Relaxed surfaces of SbSnNi6 (Pmmn)

Miller indices refer to the conventional cell with roughly a = 5.2 Å, b = 4.2 Å, c = 9.1 Å. A slab's termination, or an adsorbate's site, needn't be the most stable one. Unless it was free, the lattice is the bulk crystal's, which may come from another functional.

A (001) slab (12 Ni, 2 Sb and 2 Sn atoms), relaxed in RPBE:
16
Lattice="4.3119 0 0 0 5.3511 0 0 0 21.9623" pbc="T T F"
Sb 1.078 1.338 7.066
Ni 1.078 4.013 7.363
Ni 3.234 2.722 7.909
Ni 3.234 5.305 7.909
Ni 1.078 2.687 9.412
Ni 1.078 5.34 9.412
Ni 3.234 4.013 10.131
Sn 3.234 1.338 10.217
Sn 1.078 4.013 11.745
Ni 1.078 1.338 11.832
Ni 3.234 0.011 12.551
Ni 3.234 2.665 12.551
Ni 1.078 0.046 14.053
Ni 1.078 2.63 14.053
Ni 3.234 1.338 14.599
Sb 3.234 4.013 14.896

A (001) slab with H added as an adsorbate (1 H, 24 Ni, 4 Sb and 4 Sn atoms), relaxed in RPBE with the first 16 atoms held:
33
Lattice="4.3119 5.3511 0 -4.3119 5.3511 0 0 0 21.9623" pbc="T T F"
Sb 1.078 1.338 5.816
Sb 1.078 6.689 5.816
Ni -3.234 4.013 6.113
Ni 1.078 4.013 6.113
Ni -1.078 2.722 6.659
Ni -1.078 5.305 6.659
Ni 3.234 5.305 6.659
Ni -1.078 8.073 6.659
Ni 1.078 2.687 8.162
Ni -3.234 5.34 8.162
Ni 1.078 5.34 8.162
Ni 1.078 8.038 8.162
Ni -1.078 4.013 8.881
Ni 3.234 4.013 8.881
Sn -1.078 1.338 8.967
Sn -1.078 6.689 8.967
Sn -3.235 4.016 10.496
Sn 1.077 4.011 10.496
Ni -3.231 6.689 10.582
Ni 1.077 6.689 10.575
Ni -1.078 2.659 11.302
Ni -1.084 5.365 11.307
Ni 3.234 5.368 11.302
Ni -1.084 8.013 11.307
Ni 1.092 5.392 12.794
Ni 1.092 7.986 12.794
Ni 1.093 2.646 12.857
Ni -3.219 5.38 12.857
Ni -1.077 1.338 13.396
Ni -1.031 6.689 13.365
Sb -1.075 4.025 13.656
Sb -1.075 9.352 13.656
H 0.571 1.338 13.803

A (001) slab with H added as an adsorbate (1 H, 24 Ni, 4 Sb and 4 Sn atoms), relaxed in RPBE with the first 16 atoms held:
33
Lattice="4.3119 5.3511 0 -4.3119 5.3511 0 0 0 21.9623" pbc="T T F"
Sb 1.078 1.338 5.816
Sb 1.078 6.689 5.816
Ni -3.234 4.013 6.113
Ni 1.078 4.013 6.113
Ni -1.078 2.722 6.659
Ni -1.078 5.305 6.659
Ni 3.234 5.305 6.659
Ni -1.078 8.073 6.659
Ni 1.078 2.687 8.162
Ni -3.234 5.34 8.162
Ni 1.078 5.34 8.162
Ni 1.078 8.038 8.162
Ni -1.078 4.013 8.881
Ni 3.234 4.013 8.881
Sn -1.078 1.338 8.967
Sn -1.078 6.689 8.967
Sn -3.234 4.013 10.493
Sn 1.078 4.013 10.493
Ni 1.078 1.338 10.58
Ni 1.078 6.689 10.569
Ni -1.079 2.658 11.31
Ni -1.077 5.369 11.31
Ni 3.233 5.369 11.31
Ni -1.077 8.009 11.31
Ni 1.078 2.671 12.845
Ni -3.234 5.355 12.845
Ni 1.078 5.407 12.799
Ni 1.078 7.971 12.799
Ni -1.055 1.338 13.395
Ni -1.101 6.689 13.395
Sb -1.078 4.013 13.662
Sb 3.234 4.013 13.662
H 1.078 1.338 13.816

A (001) slab with H added as an adsorbate (1 H, 24 Ni, 4 Sb and 4 Sn atoms), relaxed in RPBE with the first 16 atoms held:
33
Lattice="4.3119 5.3511 0 -4.3119 5.3511 0 0 0 21.9623" pbc="T T F"
Sb 1.078 1.338 5.816
Sb 1.078 6.689 5.816
Ni -3.234 4.013 6.113
Ni 1.078 4.013 6.113
Ni -1.078 2.722 6.659
Ni -1.078 5.305 6.659
Ni 3.234 5.305 6.659
Ni -1.078 8.073 6.659
Ni 1.078 2.687 8.162
Ni -3.234 5.34 8.162
Ni 1.078 5.34 8.162
Ni 1.078 8.038 8.162
Ni -1.078 4.013 8.881
Ni 3.234 4.013 8.881
Sn -1.078 1.338 8.967
Sn -1.078 6.689 8.967
Sn -3.234 4.015 10.5
Sn 1.078 4.015 10.5
Ni -3.229 6.691 10.584
Ni 1.073 6.691 10.584
Ni -1.078 2.66 11.295
Ni -1.078 5.381 11.309
Ni 3.234 5.37 11.296
Ni -1.078 8 11.308
Ni 1.071 2.627 12.808
Ni -3.241 5.403 12.808
Ni 1.085 5.403 12.808
Ni 1.085 7.978 12.808
Ni -1.078 1.34 13.354
Ni -1.078 6.691 13.456
Sb -1.078 4.024 13.63
Sb -1.078 9.358 13.63
H -1.078 6.691 14.946

A (001) slab with Cl added as an adsorbate (1 Cl, 24 Ni, 4 Sb and 4 Sn atoms), relaxed in RPBE with the first 16 atoms held:
33
Lattice="4.3119 5.3511 0 -4.3119 5.3511 0 0 0 21.9623" pbc="T T F"
Sb 1.078 1.338 5.816
Sb 1.078 6.689 5.816
Ni -3.234 4.013 6.113
Ni 1.078 4.013 6.113
Ni -1.078 2.722 6.659
Ni -1.078 5.305 6.659
Ni 3.234 5.305 6.659
Ni -1.078 8.073 6.659
Ni 1.078 2.687 8.162
Ni -3.234 5.34 8.162
Ni 1.078 5.34 8.162
Ni 1.078 8.038 8.162
Ni -1.078 4.013 8.881
Ni 3.234 4.013 8.881
Sn -1.078 1.338 8.967
Sn -1.078 6.689 8.967
Sn -3.234 4.013 10.497
Sn 1.078 4.013 10.497
Ni -3.229 6.689 10.575
Ni 1.073 6.689 10.575
Ni -1.078 2.655 11.276
Ni -1.078 5.401 11.348
Ni 3.234 5.372 11.276
Ni -1.078 7.977 11.348
Ni 1.084 2.625 12.794
Ni -3.228 5.402 12.794
Ni 1.073 5.403 12.793
Ni 1.073 7.975 12.793
Ni -1.079 1.338 13.336
Sb -1.078 3.969 13.603
Sb 3.234 4.057 13.603
Ni -1.075 6.689 13.567
Cl -1.075 6.688 15.75

A (001) slab with Cl added as an adsorbate (1 Cl, 24 Ni, 4 Sb and 4 Sn atoms), relaxed in RPBE with the first 16 atoms held:
33
Lattice="4.3119 5.3511 0 -4.3119 5.3511 0 0 0 21.9623" pbc="T T F"
Sb 1.078 1.338 5.816
Sb 1.078 6.689 5.816
Ni -3.234 4.013 6.113
Ni 1.078 4.013 6.113
Ni -1.078 2.722 6.659
Ni -1.078 5.305 6.659
Ni 3.234 5.305 6.659
Ni -1.078 8.073 6.659
Ni 1.078 2.687 8.162
Ni -3.234 5.34 8.162
Ni 1.078 5.34 8.162
Ni 1.078 8.038 8.162
Ni -1.078 4.013 8.881
Ni 3.234 4.013 8.881
Sn -1.078 1.338 8.967
Sn -1.078 6.689 8.967
Sn -3.234 4.017 10.509
Sn 1.078 4.01 10.508
Ni 1.078 1.338 10.557
Ni 1.078 6.689 10.569
Ni -1.09 2.635 11.315
Ni -1.066 5.391 11.315
Ni 3.222 5.391 11.315
Ni -1.066 7.986 11.315
Ni 1.078 2.647 12.771
Ni -3.234 5.383 12.775
Ni 1.078 5.426 12.829
Ni 1.078 7.951 12.83
Ni -1.05 1.337 13.473
Ni -1.106 6.688 13.473
Sb -1.079 4.013 13.588
Sb 3.235 4.013 13.588
Cl 1.078 1.342 14.917
